Relaxed structures: Pm-3m ScAl3(100) on P4/nmm BaHfN2(001)

1 cell of ScAl3(100) on 1 of BaHfN2(001), with [001] along [100]; the film is strained by +1.1% and +1.1% in the plane and −0.5% along its normal. The learned potential PET-MAD placed the film on the substrate, for up to three pairs of terminations. DFT then relaxed up to 6 Å on each side of the interface, with the rest of the substrate held and the rest of the film rigid, and the same atoms of each slab alone.

The interface (9 Al, 6 Ba, 6 Hf, 12 N and 3 Sc atoms), relaxed in r2SCAN+rVV10:
36
Lattice="4.1228 0 0 0 4.1228 0 0 0 50.4" pbc="T T F"
Ba 0.004 2.057 7.516
N 2.055 4.116 7.865
Hf 2.061 4.12 9.828
N 0 4.122 10.549
N 2.062 2.059 10.551
Hf 0.001 2.061 11.261
N 0 2.061 13.239
Ba 2.061 0 13.457
Ba 0 2.061 15.988
N 2.061 0 16.206
Hf 2.061 0 18.186
N 0 0 18.901
N 2.061 2.061 18.901
Hf 0 2.061 19.615
N 0 2.061 21.595
Ba 2.061 0 21.813
Ba 0 2.061 24.344
N 2.061 0 24.562
Hf 2.062 0 26.531
N 0.001 0 27.267
N 2.063 2.061 27.267
Hf 0.002 2.061 27.986
Ba 2.064 4.122 29.901
N 0.002 2.061 29.981
Sc 0.003 2.061 32.283
Al 2.065 0 32.981
Al 0.004 0 34.698
Al 2.066 2.061 34.698
Al 2.066 0 36.753
Sc 0.005 2.061 36.765
Al 2.068 2.063 38.803
Al 0.003 4.122 38.804
Sc 0.003 2.061 40.819
Al 2.066 0.002 40.878
Al 2.064 2.064 42.9
Al 0.006 4.12 42.899

The strained slab of Pm-3m ScAl3(100) alone (9 Al and 3 Sc atoms), relaxed in r2SCAN+rVV10:
12
Lattice="4.1228 0 0 0 4.1228 0 0 0 24" pbc="T T F"
Sc 0.006 2.059 6.906
Al 2.067 4.121 7.007
Al 2.068 2.059 8.933
Al 0.006 4.121 8.933
Sc 0.006 2.059 10.97
Al 2.067 4.121 10.979
Al 2.069 2.06 13.006
Al 0.004 4.119 13.007
Sc 0.003 2.058 15.022
Al 2.067 4.121 15.081
Al 2.065 2.061 17.103
Al 0.007 4.117 17.102

The interface (9 Al, 6 Ba, 6 Hf, 12 N and 3 Sc atoms), relaxed in r2SCAN+rVV10:
36
Lattice="4.1228 0 0 0 4.1228 0 0 0 50.4" pbc="T T F"
Ba 0.004 2.057 6.973
N 2.055 4.116 7.321
Hf 2.061 4.12 9.285
N 2.062 2.059 10.008
N 0 4.122 10.006
Hf 0.001 2.061 10.717
N 0 2.061 12.696
Ba 2.061 0 12.913
Ba 0 2.061 15.445
N 2.061 0 15.663
Hf 2.061 0 17.642
N 0 0 18.357
N 2.061 2.061 18.357
Hf 0 2.061 19.072
N 0 2.061 21.052
Ba 2.061 0 21.269
Ba 0 2.061 23.801
N 2.061 0 24.018
Hf 2.06 0.004 26.007
N 4.121 0.004 26.672
N 2.06 2.066 26.673
Hf 4.121 2.066 27.405
N 4.103 2.103 29.356
Ba 2.097 4.059 29.881
Al 2.109 1.915 33.275
Al 0.051 3.984 33.274
Al 0.05 1.915 35.269
Sc 2.112 3.975 35.344
Al 2.112 1.914 37.386
Al 0.05 3.975 37.386
Al 0.051 1.915 39.42
Sc 2.112 3.975 39.409
Al 2.112 1.915 41.475
Al 0.052 3.979 41.475
Al 0.051 1.916 43.494
Sc 2.112 3.976 43.469

The strained slab of Pm-3m ScAl3(100) alone (9 Al and 3 Sc atoms), relaxed in r2SCAN+rVV10:
12
Lattice="4.1228 0 0 0 4.1228 0 0 0 24" pbc="T T F"
Al 2.11 1.921 6.889
Al 0.048 3.983 6.889
Al 0.048 1.922 8.891
Sc 2.109 3.983 8.957
Al 2.109 1.921 10.998
Al 0.048 3.983 10.998
Al 0.048 1.922 13.031
Sc 2.109 3.982 13.019
Al 2.11 1.922 15.086
Al 0.049 3.986 15.085
Al 0.048 1.923 17.104
Sc 2.109 3.983 17.079
